Relaxed structures: Pnma LaBO3(101) on P21/c TaON(100)

1 cell of LaBO3(101) on 2 of TaON(100), with [010] along [001]; the film is strained by +1.3% and −0.1% in the plane and −0.3% along its normal. The learned potential PET-MAD placed the film on the substrate, for up to three pairs of terminations. DFT then relaxed up to 6 Å on each side of the interface, with the rest of the substrate held and the rest of the film rigid, and the same atoms of each slab alone.

The interface (16 B, 16 La, 32 N, 80 O and 32 Ta atoms), relaxed in r2SCAN+rVV10:
176
Lattice="0 5.1739 0 -10.0627 0 0 0 0 51.2" pbc="T T F"
O -8.894 0.209 6.558
O -3.862 0.209 6.558
O -8.714 2.797 6.558
O -3.683 2.797 6.558
Ta -7.905 1.401 7.7
Ta -2.874 1.401 7.7
Ta -9.705 3.987 7.703
Ta -4.674 3.987 7.703
N -6.296 0.172 8.291
N -1.264 0.172 8.291
N -6.283 2.757 8.293
N -1.252 2.757 8.293
N -8.768 0.059 9.045
N -3.737 0.059 9.045
N -8.843 2.645 9.046
N -3.812 2.645 9.046
Ta -5.309 1.399 9.66
Ta -0.277 1.399 9.66
Ta -7.27 3.986 9.658
Ta -2.238 3.986 9.658
O -6.667 2.288 10.786
O -1.636 2.288 10.786
O -5.911 4.875 10.785
O -0.88 4.875 10.785
O -9.205 1.373 11.438
O -4.174 1.373 11.438
O -8.403 3.96 11.437
O -3.372 3.96 11.437
Ta -7.772 2.242 12.542
Ta -2.74 2.242 12.542
Ta -9.838 4.829 12.542
Ta -4.807 4.829 12.542
N -6.321 0.995 13.273
N -1.29 0.995 13.273
N -6.257 3.582 13.273
N -1.226 3.582 13.273
N -8.773 0.886 13.833
N -3.742 0.886 13.833
N -8.837 3.473 13.833
N -3.805 3.473 13.833
Ta -5.256 2.226 14.564
Ta -0.225 2.226 14.564
Ta -7.322 4.813 14.564
Ta -2.291 4.813 14.564
O -5.895 0.496 15.688
O -0.864 0.496 15.688
O -6.683 3.083 15.688
O -1.652 3.083 15.688
O -9.199 2.208 16.306
O -4.168 2.208 16.306
O -8.411 4.795 16.306
O -3.379 4.795 16.306
Ta -9.838 0.478 17.43
Ta -4.807 0.478 17.43
Ta -7.772 3.065 17.43
Ta -2.74 3.065 17.43
N -6.321 1.818 18.161
N -1.29 1.818 18.161
N -6.257 4.405 18.161
N -1.226 4.405 18.161
N -8.773 1.709 18.721
N -3.742 1.709 18.721
N -8.837 4.296 18.721
N -3.805 4.296 18.721
Ta -7.322 0.463 19.452
Ta -2.291 0.463 19.452
Ta -5.256 3.049 19.452
Ta -0.225 3.049 19.452
O -5.881 1.322 20.553
O -0.865 1.324 20.58
O -6.703 3.904 20.557
O -1.64 3.911 20.582
O -8.43 0.438 21.213
O -3.377 0.436 21.182
O -9.2 3.016 21.219
O -4.143 3.028 21.185
Ta -9.849 1.299 22.348
Ta -4.752 1.322 22.3
Ta -7.799 3.879 22.313
Ta -2.755 3.893 22.331
N -6.231 0.05 22.934
N -6.318 2.642 22.945
N -1.255 0.068 23.048
N -1.305 2.637 23.057
N -3.752 2.552 23.643
N -3.798 5.141 23.614
N -8.788 2.533 23.697
N -8.847 5.118 23.655
Ta -7.245 1.282 24.212
Ta -5.282 3.922 24.278
Ta -0.325 3.892 24.312
Ta -2.252 1.282 24.474
O -6.648 4.922 25.338
O -6.154 2.336 25.404
O -1.418 4.887 25.526
O -1.046 2.391 25.557
O -3.486 1.359 26.148
O -4.292 4.258 26.184
B -4.345 0.421 26.685
La -6.478 3.56 27.355
O -8.763 4.342 27.401
La -2.28 3.171 27.626
O -5.187 0.659 27.729
O -8.307 2.041 27.75
B -9.149 3.121 27.883
O -1.664 0.476 28.318
O -0.214 3.006 28.665
B -2.665 0.554 29.241
La -9.491 0.61 29.326
O -3.153 1.778 29.649
O -5.843 3.103 29.601
O -3.261 4.564 29.68
La -5.426 0.646 30.233
B -7.088 3.149 30.193
O -7.69 4.375 30.325
O -7.658 2 30.668
O -0.574 1.782 31.392
O -0.576 4.578 31.377
La -2.716 3.183 31.678
B -1.124 0.593 31.809
O -4.988 1.998 32.23
O -5.039 4.37 32.195
O -2.282 0.589 32.536
La -8.908 3.176 32.51
B -5.598 3.178 32.599
O -8.292 0.579 33.194
O -6.659 3.182 33.462
B -9.354 0.593 34.056
La -6.044 0.596 34.149
O -2.608 3.171 34.118
O -9.957 1.777 34.423
O -9.918 4.578 34.462
B -3.763 3.182 34.849
La -2.156 0.596 34.951
O -4.299 1.995 35.298
O -4.335 4.369 35.254
O -7.313 1.773 36.091
O -7.272 4.574 36.13
La -9.456 3.175 36.435
B -7.848 0.585 36.536
O -1.698 4.37 36.925
O -1.647 1.998 36.96
La -5.567 3.176 37.24
O -9.004 0.589 37.266
B -2.257 3.178 37.329
O -4.951 0.579 37.924
O -3.318 3.182 38.192
B -6.013 0.593 38.786
O -9.33 3.171 38.848
La -2.703 0.596 38.879
O -6.616 1.777 39.153
O -6.577 4.578 39.192
B -0.422 3.182 39.58
La -8.909 0.593 39.661
O -0.964 1.994 40.024
O -0.963 4.377 40
O -3.929 1.78 40.823
O -3.914 4.576 40.841
La -6.082 3.171 41.129
B -4.471 0.589 41.229
O -8.381 1.99 41.673
O -8.383 4.36 41.67
O -5.682 0.589 41.902
B -8.961 3.175 42.082
La -2.246 3.172 42.16
O -1.486 0.586 42.925
O -9.988 3.173 42.977
La -9.243 0.586 43.526
O -5.919 3.178 43.54
B -2.704 0.584 43.58
O -3.365 1.76 43.81
O -3.354 4.58 43.835
La -5.503 0.581 44.177
B -7.096 3.173 44.294
O -7.597 1.944 44.631
O -7.605 4.397 44.636

The strained slab of Pnma LaBO3(101) alone (16 B, 16 La and 48 O atoms), relaxed in r2SCAN+rVV10:
80
Lattice="0 5.1739 0 -10.0627 0 0 0 0 32" pbc="T T F"
O -4.021 4.565 7.05
O -4.031 1.842 7.056
B -4.533 0.613 7.39
La -6.131 3.209 7.504
O -8.281 4.379 7.84
O -8.263 2.029 7.863
O -5.717 0.605 8.132
B -8.925 3.202 8.102
La -2.388 3.2 8.169
O -1.649 0.611 8.715
O -0.084 3.196 8.751
La -9.384 0.615 9.525
B -2.676 0.611 9.614
O -5.94 3.198 9.794
O -3.251 1.797 10.025
O -3.249 4.6 10.026
B -7.154 3.199 10.461
La -5.545 0.614 10.561
O -7.715 4.389 10.837
O -7.703 2.009 10.859
O -0.61 1.8 11.663
O -0.603 4.586 11.675
La -2.73 3.196 12.041
B -1.148 0.606 12.089
O -5.011 2.014 12.54
O -5.062 4.386 12.505
O -2.305 0.605 12.845
La -8.93 3.191 12.82
B -5.621 3.193 12.909
O -8.315 0.594 13.504
O -6.682 3.198 13.772
B -9.376 0.608 14.366
O -2.631 3.186 14.428
La -6.066 0.611 14.459
O -9.98 1.792 14.733
O -9.94 4.593 14.772
B -3.786 3.197 15.159
La -2.179 0.611 15.261
O -4.322 2.01 15.608
O -4.358 4.384 15.564
O -7.336 1.789 16.401
O -7.294 4.59 16.439
La -9.478 3.19 16.744
B -7.87 0.6 16.846
O -1.721 4.386 17.235
O -1.67 2.014 17.27
O -9.027 0.605 17.576
La -5.589 3.191 17.55
B -2.28 3.193 17.639
O -4.974 0.594 18.234
O -3.341 3.198 18.502
B -6.035 0.608 19.096
La -2.725 0.611 19.189
O -9.353 3.186 19.158
O -6.639 1.792 19.463
O -6.599 4.593 19.502
B -0.445 3.197 19.89
La -8.931 0.608 19.971
O -0.987 2.01 20.334
O -0.986 4.392 20.31
O -3.952 1.795 21.133
O -3.936 4.591 21.151
La -6.105 3.186 21.439
B -4.494 0.605 21.539
O -8.404 2.006 21.983
O -8.406 4.375 21.98
O -5.705 0.605 22.212
B -8.984 3.19 22.392
La -2.268 3.188 22.47
O -1.509 0.602 23.235
O -10.011 3.189 23.287
La -9.265 0.602 23.836
O -5.941 3.194 23.85
B -2.727 0.599 23.89
O -3.388 1.776 24.12
O -3.377 4.596 24.145
La -5.526 0.596 24.487
B -7.119 3.188 24.604
O -7.619 1.959 24.941
O -7.628 4.412 24.946
